Relaxed structures: amorphous In52Ge27Sn13Ga8 oxide

A learned potential made each cell by melting and quenching, and DFT then relaxed it at 0 K.

A cell of the glass, with its volume free (Ga3Ge10In19O63Sn5), relaxed in r2SCAN+rVV10:
100
Lattice="10.8721 0 0 0 10.8721 0 0 0 10.8721" pbc="T T T"
O 2.516 1.428 0.136
O 8.335 6.922 0.138
O 9.327 9.37 0.156
O 1.315 8.842 0.302
O 6.112 3.621 0.36
In 9.075 2.445 0.549
In 4.15 2.91 0.504
O 3.156 4.74 0.502
O 7.964 0.738 0.905
O 0.266 3.258 0.884
O 10.756 0.599 1.045
O 3.949 8.093 1.048
Ge 1.148 1.776 1.16
O 5.736 6.093 1.25
O 6.703 9.14 1.222
In 1.267 5.119 1.321
O 4.73 1.225 1.621
Ge 8.971 6.765 1.742
Ge 2.38 8.482 1.68
Ge 6.598 4.614 1.831
Sn 6.351 0.162 1.87
O 7.972 3.433 2.118
O 10.183 5.524 2.057
In 9.269 10.181 2.127
O 1.787 6.954 2.387
In 5.536 7.827 2.525
O 2.167 2.092 2.571
O 7.692 5.969 2.82
O 9.354 8.106 2.845
O 2.131 9.721 2.896
O 5.478 4.009 3.124
In 3.528 0.468 3.228
O 5.064 9.907 3.226
O 7.628 0.011 3.434
O 1.829 4.661 3.446
In 9.249 4.25 3.496
O 4.121 6.773 3.776
O 10.354 10.692 3.846
O 10.398 2.565 3.88
Ge 2.399 6.266 4.069
Sn 1.421 2.88 4.339
O 5.341 1.31 4.36
O 6.641 8.256 4.438
Ge 5.924 2.944 4.474
In 0.541 9.168 4.593
O 7.659 3.009 4.79
In 8.4 7.182 4.781
O 2.475 1.204 4.876
Sn 6.309 10.249 4.945
O 1.395 7.398 4.975
In 9.314 1.133 5.14
O 9.401 5.373 5.191
In 4.964 6.02 5.517
O 5.121 3.795 5.814
O 2.934 5.688 5.797
O 9.741 8.433 5.796
O 6.923 5.994 6.047
O 7.722 0.176 6.112
O 1.193 3.535 6.137
O 1.97 9.601 6.252
Ge 2.012 0.477 6.45
O 0.344 1.009 6.428
In 8.204 4.166 6.484
O 5.07 10.296 6.508
O 9.177 2.377 6.923
In 2.402 7.495 6.974
O 4.639 7.608 7.121
O 3.151 1.371 7.448
Ge 1.578 4.561 7.486
Ga 9.646 8.765 7.564
O 0.828 6.156 7.678
In 4.66 3.157 7.779
Ga 10.677 2.001 8.034
In 6.64 6.666 8.023
In 7.831 0.928 8.133
O 9.483 10.471 8.102
O 6.751 2.802 8.19
O 8.237 5.228 8.239
O 3.104 4.384 8.254
Sn 5.041 9.384 8.26
O 8.212 7.994 8.439
O 0.372 3.715 8.584
O 0.343 8.618 8.685
O 1.17 0.801 8.922
O 5.572 5.157 9.04
Ge 2.956 0.914 9.249
O 2.853 7.3 9.207
O 3.485 10.101 9.241
O 6.657 10.316 9.168
In 9.988 5.258 9.322
O 9.481 1.622 9.52
O 4.383 1.99 9.505
Ga 7.036 4.078 9.577
O 5.756 7.894 9.585
Ge 1.26 7.665 9.824
In 10.587 10.529 9.9
Sn 7.57 8.746 10.28
O 8.632 4.22 10.505
O 0.46 6.261 10.531
In 4.36 6.321 10.475

A cell of the glass, with its volume free (Ga3Ge10In19O63Sn5), relaxed in r2SCAN+rVV10:
100
Lattice="10.9147 0 0 0 10.9147 0 0 0 10.9147" pbc="T T T"
O 8.296 9.849 0.022
O 4.739 3.226 0.093
Sn 1.608 7.15 0.405
In 1.906 10.643 0.468
Ga 9.718 0.11 0.743
Ga 4.953 7.163 0.732
In 8.969 7.916 0.922
Sn 6.377 10.024 0.911
O 8.777 1.652 0.977
O 6.546 8.079 1.221
O 7.414 3.793 1.289
O 10.581 4.12 1.286
In 1.381 3.007 1.434
O 3.269 7.485 1.438
O 0.433 0.819 1.509
O 0.024 7.244 1.514
O 5.435 5.76 1.93
In 4.458 3.967 1.978
O 6.65 0.616 2.139
O 2.923 1.537 2.11
Ge 7.448 2.256 2.16
O 4.628 10.007 2.161
O 9.457 9.605 2.255
O 8.522 6.531 2.358
O 1.836 9.733 2.437
O 2.552 4.594 2.492
In 10.309 5.596 2.728
O 5.624 2.633 3.019
Sn 4.613 0.887 3.203
In 3.333 8.561 3.248
In 6.713 6.492 3.284
Sn 1.334 0.562 3.358
O 0.472 2.391 3.502
O 8.376 2.258 3.667
O 0.986 6.283 3.959
Ge 9.641 9.428 3.982
O 3.873 6.638 4.137
Ge 2.493 5.335 4.235
O 6.697 8.44 4.197
Ge 9.891 2.841 4.314
O 2.957 0.624 4.534
O 9.822 4.571 4.543
O 0.063 10.434 4.62
O 8.422 10.497 4.79
O 5.531 0.257 4.882
O 9.537 7.888 4.86
O 2.337 3.706 5.002
O 7.166 5.637 5.108
Ge 6.715 9.964 5.105
O 3.137 8.884 5.357
O 4.827 3.739 5.719
In 0.067 6.584 5.869
O 10.07 2.177 5.957
O 2.481 6.021 6.012
Ge 3.678 7.339 6.074
In 7.623 7.447 6.084
Ga 6.26 4.616 6.381
In 9.749 0.195 6.484
Ge 3.28 3.434 6.484
O 5.404 7.078 6.475
In 2.835 10.816 6.484
O 6.892 9.322 6.725
O 7.575 3.304 6.816
O 0.381 4.865 7.034
In 9.544 3.91 7.183
O 2.664 1.914 7.28
O 8.904 6.215 7.319
O 0.775 7.571 7.523
O 0.868 10.864 7.463
O 9.403 9.4 7.612
O 4.31 9.988 7.618
O 8.037 0.795 7.772
O 3.391 7.332 7.933
O 5.277 1.965 8.094
Ge 6.985 2.165 8.089
O 3.275 4.26 8.072
O 6.221 5.204 8.158
In 1.838 5.828 8.236
Sn 5.241 6.945 8.557
In 0.216 9.114 8.744
In 7.706 9.871 8.728
In 0.731 1.581 8.822
O 7.161 7.746 8.885
O 10.138 2.956 8.957
Ge 8.601 6.665 9.005
Ge 4.442 10.073 9.313
In 3.704 2.536 9.377
O 7.458 2.817 9.633
O 9.762 7.679 9.856
O 6.035 10.697 9.925
O 3.331 0.313 10.008
O 4.695 8.481 10.036
O 10.807 10.873 10.075
O 8.317 5.411 10.183
In 6.34 4.418 10.33
O 1.709 5.557 10.267
O 4.955 5.968 10.274
O 1.663 8.836 10.291
O 1.829 2.419 10.364
In 9.191 3.451 10.788

A cell of the glass, with its volume free (Ga3Ge10In19O61Sn4), relaxed in r2SCAN+rVV10:
97
Lattice="10.8655 0 0 0 10.8655 0 0 0 10.8655" pbc="T T T"
O 2.051 0.087 0.242
O 9.252 8.844 0.152
Ga 5.689 0.801 0.308
O 5.771 7.996 0.47
O 0.895 4.927 0.84
In 0.198 10.078 0.876
O 6.492 2.401 0.964
In 9.662 4.763 1.046
O 7.27 10.641 0.972
In 8.494 1.527 1.21
O 3.086 7.811 1.203
Ge 2.925 1.039 1.478
O 3.024 2.871 1.508
O 5.695 4.798 1.515
O 4.505 0.315 1.651
In 4.524 6.432 1.697
In 6.831 8.96 2.012
Ge 1.923 4.138 2.077
O 8.645 3.606 2.395
O 7.632 7.174 2.383
O 9.943 0.609 2.574
O 0.259 8.874 2.583
Sn 6.593 3.494 2.745
O 2.814 5.474 2.758
O 1.944 0.733 2.902
In 1.939 7.649 2.93
O 0.645 3.67 3.248
O 9.717 5.974 3.366
O 7.487 1.806 3.568
O 4.927 2.707 3.61
O 4.833 7.373 3.647
Ge 8.049 6.352 3.836
O 2.911 9.293 3.838
O 6.113 9.762 3.805
In 9.625 2.272 3.875
O 6.817 5.039 4.118
In 10.435 9.981 4.175
Ge 4.564 9.056 4.417
Ge 2.581 0.381 4.519
Sn 0.203 5.134 4.62
In 6.07 0.902 4.7
O 1.415 6.747 4.77
O 2.627 2.103 5.124
Ge 4.072 3.059 5.109
O 4.229 10.836 5.129
O 9.491 3.81 5.204
In 5.396 6.272 5.343
O 7.507 7.243 5.294
O 9.462 0.719 5.356
O 1.161 10.703 5.366
O 3.694 4.742 5.502
O 10.219 8.771 5.911
O 4.633 8.351 6.076
O 5.332 2.494 6.186
O 0.989 4.212 6.253
O 10.125 6.096 6.309
O 6.9 0.526 6.624
In 0.942 7.265 6.804
Ge 8.587 0.842 6.867
In 8.641 7.554 7.015
Sn 9.814 4.226 7.133
Ga 2.616 4.582 7.058
O 5.38 5.79 7.287
In 0.346 10.147 7.262
Ga 3.836 9.23 7.516
O 8.139 5.304 7.629
O 2.004 8.866 7.639
O 9.037 2.33 7.753
O 9.15 10.414 7.904
O 3.863 0.134 7.986
In 5.474 1.525 8.049
Ge 6.547 4.964 8.244
O 2.083 6.06 8.203
O 0.717 1.005 8.258
O 3.039 3.342 8.327
O 10.212 7.881 8.384
O 7.294 8.302 8.698
O 10.779 4.058 8.814
O 6.188 3.384 8.872
O 4.397 8.134 8.99
In 2.556 1.294 9.204
O 6.483 0.402 9.496
Sn 10.392 2.138 9.496
Ge 5.985 7.586 9.643
In 8.134 10.076 9.749
In 1.791 4.396 9.785
O 6.268 5.848 9.775
In 2.725 7.36 10.039
Ge 10.129 7.59 10.132
O 4.362 1.845 10.183
O 1.271 2.482 10.439
O 9.382 6.09 10.441
O 9.769 0.486 10.547
O 3.526 5.366 10.609
O 0.879 8.15 10.587
In 5.036 3.803 10.655
O 9.171 3.037 10.785

A cell of the glass, with its volume free (Ga3Ge10In19O63Sn5), relaxed in r2SCAN+rVV10:
100
Lattice="10.7362 0 0 0 10.7362 0 0 0 10.7362" pbc="T T T"
O 1.149 0.841 0.152
O 3.972 2.365 0.178
Ge 9.237 7.647 0.211
O 10.171 9.115 0.228
O 4.358 5.736 0.381
In 8.039 3.444 0.57
In 4.136 8.262 0.612
O 6.507 1.888 0.82
In 0.897 5.609 0.863
O 4.709 10.384 0.964
In 9.665 0.201 1.06
In 3.002 0.856 1.199
O 2.296 9.416 1.228
Ge 5.92 5.592 1.364
O 5.93 7.412 1.441
O 7.775 10.067 1.446
O 8.608 6.946 1.655
Ga 6.219 0.319 1.773
O 9.374 2.191 1.793
O 0.531 7.375 1.845
O 7.145 4.413 2.214
O 10.391 4.738 2.353
O 2.396 5.125 2.377
O 3.258 7.574 2.524
In 7.054 8.535 2.713
Ge 1.613 8.553 2.797
O 0.34 10.115 2.919
O 2.765 1.99 3.018
O 5.154 5.338 3.063
Sn 9.807 6.426 3.317
Ge 3.568 6.026 3.352
Ge 9.285 2.192 3.527
In 1.331 3.852 3.543
O 5.951 10.402 3.512
O 8.657 0.629 3.941
O 8.723 8.137 3.879
O 2.665 9.531 4.03
Ga 6.789 4.359 4.101
In 1.658 0.611 4.198
O 5.895 2.539 4.22
O 0.175 2.256 4.314
O 0.567 7.678 4.297
Ga 4.095 2.522 4.528
O 8.15 5.807 4.468
O 6.065 7.874 4.501
O 8.464 3.316 4.569
In 9.805 9.667 4.632
O 3.183 4.167 4.69
O 0.181 4.965 4.955
O 3.579 6.704 5.006
In 4.399 8.963 5.021
In 6.903 0.693 5.196
O 3.053 1.335 5.577
Sn 7.641 7.415 5.629
O 6.082 5.045 5.842
O 0.501 10.615 5.823
O 8.17 9.681 5.967
In 9.912 3.498 6.157
In 0.602 6.534 6.248
Sn 4.053 5.141 6.3
O 5.275 10.63 6.298
O 9.45 7.421 6.629
O 4.568 3.117 6.67
O 7.617 1.973 6.807
O 1.626 8.183 7.07
O 4.112 8.571 7.136
Ge 1.176 9.865 7.218
O 2.356 5.842 7.274
O 6.789 7.956 7.407
Sn 3.522 1.564 7.515
In 6.546 3.667 7.473
O 10.526 4.927 7.604
O 10.011 2.098 7.697
Ge 3.128 7.365 8.012
In 8.792 8.931 7.969
Sn 5.678 9.674 8.047
O 7.856 5.307 8.118
O 4.548 6.07 8.163
O 2.414 10.67 8.153
Ge 8.44 1.396 8.446
O 2.311 2.807 8.426
O 10.666 9.755 8.443
O 7.555 10.536 8.541
O 4.971 0.833 8.821
Ge 9.436 5.226 8.927
O 5.206 3.619 9.13
In 6.365 6.662 9.163
O 7.305 2.528 9.285
In 0.507 2.422 9.529
O 5.315 8.492 9.605
O 2.573 7.83 9.658
O 8.093 7.869 9.667
O 9.446 1.17 9.945
In 3.426 4.237 9.92
Ge 5.535 2.098 10.037
O 10.27 6.466 9.999
O 9.62 3.9 10.056
In 1.292 9.54 10.111
O 1.512 4.063 10.535
O 6.961 5.282 10.643

A cell of the glass, with its volume free (Ga3Ge10In19O63Sn5), relaxed in r2SCAN+rVV10:
100
Lattice="10.8346 0 0 0 10.8346 0 0 0 10.8346" pbc="T T T"
Ge 8.328 8.376 0.017
O 3.64 0.702 0.08
Ge 10.598 4.512 0.052
O 3.576 6.117 0.05
O 7.132 7.108 0.247
O 0.952 10.744 0.264
O 7.569 2.704 0.441
O 6.4 0.203 0.542
O 9.312 0.495 0.501
O 9.055 5.09 0.457
O 4.542 8.744 0.537
O 5.932 4.852 0.797
O 1.928 8.144 1.006
Ge 3.51 7.438 1.196
Ge 4.941 0.863 1.25
O 0.96 5.084 1.268
In 2.7 3.726 1.537
In 0.226 7.191 1.579
O 8.019 9.095 1.608
O 4.702 2.504 1.72
In 7.673 5.586 1.891
In 0.137 0.192 2.067
In 5.961 8.776 2.181
O 1.409 2.193 2.293
O 4.843 10.647 2.705
O 3.902 4.762 2.835
O 4.126 7.57 2.829
O 10.598 9.027 2.768
O 9.658 6.403 2.918
O 6.859 7.082 3.216
O 2.028 10.405 3.187
O 10.089 3.822 3.346
O 7.344 4.013 3.287
O 9.938 1.407 3.534
In 5.342 3.396 3.518
In 8.787 8.29 3.474
O 7.138 1.579 3.751
Ge 0.568 2.595 3.796
Ge 8.588 2.781 3.834
O 1.448 6.832 3.866
Ga 0.042 5.457 4.129
O 7.06 9.484 4.1
Sn 3.543 0.188 4.303
O 1.554 4.11 4.347
In 3.435 6.147 4.287
O 3.846 2.146 4.448
In 1.228 8.865 4.376
Ge 7.019 0.214 4.858
O 1.321 1.738 5.291
In 6.485 7.526 5.363
O 8.649 7.596 5.437
O 5.347 0.195 5.508
O 8.86 3.107 5.509
O 4.245 4.504 5.556
O 4.42 7.484 5.599
O 10.678 9.705 5.619
Sn 2.684 3.21 5.848
O 2.688 9.921 5.813
O 10.561 5.44 5.893
O 8.174 0.366 6.184
O 6.963 5.691 6.324
In 1.003 0.15 6.84
Sn 8.898 5.811 6.77
O 6.515 2.548 6.881
O 6.935 8.986 6.938
In 9.066 9.187 6.885
Ga 5.348 1.158 7.121
Sn 8.49 2.182 7.216
In 5.605 4.423 7.249
O 3.845 2.216 7.311
O 1.742 6.667 7.449
In 3.499 7.773 7.444
O 10.458 1.75 7.641
O 1.776 3.736 7.595
O 9.111 4.084 7.913
O 9.268 7.316 8.022
Ga 0.046 3.584 8.219
O 4.288 5.682 8.251
O 10.544 9.841 8.296
Ge 6.28 9.361 8.515
O 5.28 10.791 8.471
O 1.942 0.723 8.707
In 0.356 7.733 8.744
O 5.19 8.042 8.772
O 8.157 1.183 8.974
In 2.423 5.299 9.017
O 2.299 8.619 8.951
O 6.693 4.727 9.079
Sn 3.342 1.987 9.313
O 0.351 5.431 9.426
In 10.606 0.72 9.621
O 5.273 2.497 9.641
O 7.718 9.43 9.56
In 5.527 6.331 9.961
O 10.747 2.946 10.053
O 2.688 3.565 10.288
Ge 6.349 3.636 10.438
In 2.63 9.788 10.522
Ge 7.805 1.063 10.701
O 10.035 7.964 10.702

A cell of the glass, with its volume free (Ga3Ge10In19O63Sn5), relaxed in r2SCAN+rVV10:
100
Lattice="10.9283 0 0 0 10.9283 0 0 0 10.9283" pbc="T T T"
Sn 7.229 3.088 0.14
In 9.293 7.703 0.102
In 10.223 4.599 0.563
O 6.345 4.934 0.611
Sn 8.219 10.539 0.641
O 0.29 2.926 1.117
Ge 1.996 2.502 1.247
O 4.982 7.005 1.184
In 0.691 10.185 1.196
In 4.093 8.916 1.278
O 5.697 2.335 1.371
O 7.973 8.692 1.411
In 4.281 5.057 1.542
O 9.852 0.314 1.572
O 10.819 8.203 1.558
O 8.512 3.424 1.743
O 9.163 6.119 1.674
O 1.904 0.928 1.94
O 2.845 3.638 2.275
O 0.718 5.552 2.265
O 2.266 9.137 2.25
O 7.131 10.881 2.382
Ge 5.721 1.01 2.496
O 4.409 10.748 2.496
Ge 10.522 6.86 2.632
In 9.988 2.108 2.664
In 7.489 5.159 2.669
O 5.594 4.518 3.31
O 3.42 6.064 3.359
In 7.548 8.886 3.483
Sn 1.846 4.741 3.747
In 2.487 10.623 3.657
O 7.206 6.892 3.874
O 0.519 3.183 4.038
O 0.313 0.546 4.078
O 8.648 1.598 4.122
O 5.777 1.52 4.233
O 10.056 6.83 4.282
O 9.434 9.308 4.424
O 8.289 4.408 4.531
Ge 4.57 5.287 4.518
O 5.687 9.273 4.75
Ga 9.497 0.152 4.895
O 3.397 4.023 4.954
O 2.625 1.176 5.072
Ge 0.93 1.854 5.239
In 7.339 2.758 5.258
O 1.368 5.914 5.328
Ga 5.928 0.034 5.393
O 1.767 9.172 5.388
In 8.284 6.163 5.582
In 10.889 8.059 5.776
O 5.05 6.109 5.936
O 7.761 10.728 5.869
O 10.382 1.328 6.249
In 3.811 2.439 6.272
O 5.667 3.539 6.396
In 5.455 7.983 6.45
O 1.512 2.988 6.525
O 7.58 7.934 6.563
O 5.166 0.855 6.804
Sn 0.767 4.842 6.847
O 10.103 6.357 6.933
Ge 2.273 9.441 7.06
Ge 8.122 9.504 7.128
O 7.932 2.136 7.246
O 9.878 9.472 7.192
O 7.452 5.23 7.436
O 3.981 9.244 7.365
O 1.747 0.093 7.621
O 10.104 3.891 7.619
Ge 9.635 2.187 7.663
Ge 6.065 4.283 7.944
O 1.262 8.27 7.95
O 3.608 2.746 8.304
O 1.973 5.256 8.355
O 7.14 10.006 8.449
In 6.387 1.017 8.558
O 5.419 7.729 8.607
In 9.091 5.536 8.684
In 10.886 10.375 8.83
O 4.965 5.215 8.991
O 10.163 1.365 9.054
O 6.301 3.021 9.208
In 2.751 1.045 9.27
Ge 4.644 9.209 9.288
O 4.577 0.062 9.412
Ga 3.262 4.23 9.374
In 1.849 6.934 9.641
O 7.863 6.843 9.824
O 8.81 3.996 10.087
O 10.717 6.273 10.113
O 3.193 8.495 10.164
Sn 5.955 6.773 10.347
O 9.563 9.612 10.279
O 1.41 10.694 10.277
O 7.491 1.112 10.51
O 2.716 2.67 10.604
O 2.964 5.432 10.789
O 5.706 9.048 10.774
